Relaxed point defects in PrScPt (I4/mmm)

Each is one defect in a periodic cell, named by the atoms that it adds and removes. Nearby atoms may have rearranged, and its site needn't be the most stable one. Unless it was free, the lattice is the bulk crystal's, which may come from another functional.

One interstitial H atom (HPr8Pt8Sc8, net moment 2.7 μB), relaxed in r2SCAN with the lattice free:
25
Lattice="4.5903 4.5903 0 -2.2781 2.2781 -14.028 -9.1123 9.1123 -28.056" pbc="T T T"
Sc -9.094 11.391 -35.069
Sc -6.797 13.689 -35.069
Pt -6.806 11.401 -33.58
Pr -9.102 9.106 -32.469
Pr -6.806 11.401 -30.671
Pt -9.102 9.106 -29.656
Sc -6.815 9.098 -28.055
H -6.806 11.401 -28.055
Sc -4.503 11.409 -28.055
Pt -4.528 9.123 -26.452
Pr -6.824 6.828 -25.46
Pr -4.528 9.123 -23.634
Pt -6.824 6.828 -22.545
Sc -4.538 6.835 -21.041
Sc -2.241 9.133 -21.041
Pt -4.545 4.55 -19.537
Pr -2.25 6.845 -18.448
Pr -4.545 4.55 -16.622
Pt -2.25 6.845 -15.63
Sc -2.276 4.559 -14.027
Sc 0.036 6.87 -14.027
Pt -2.267 2.272 -12.426
Pr 0.028 4.567 -11.411
Pr -2.267 2.272 -9.613
Pt 0.028 4.567 -8.502
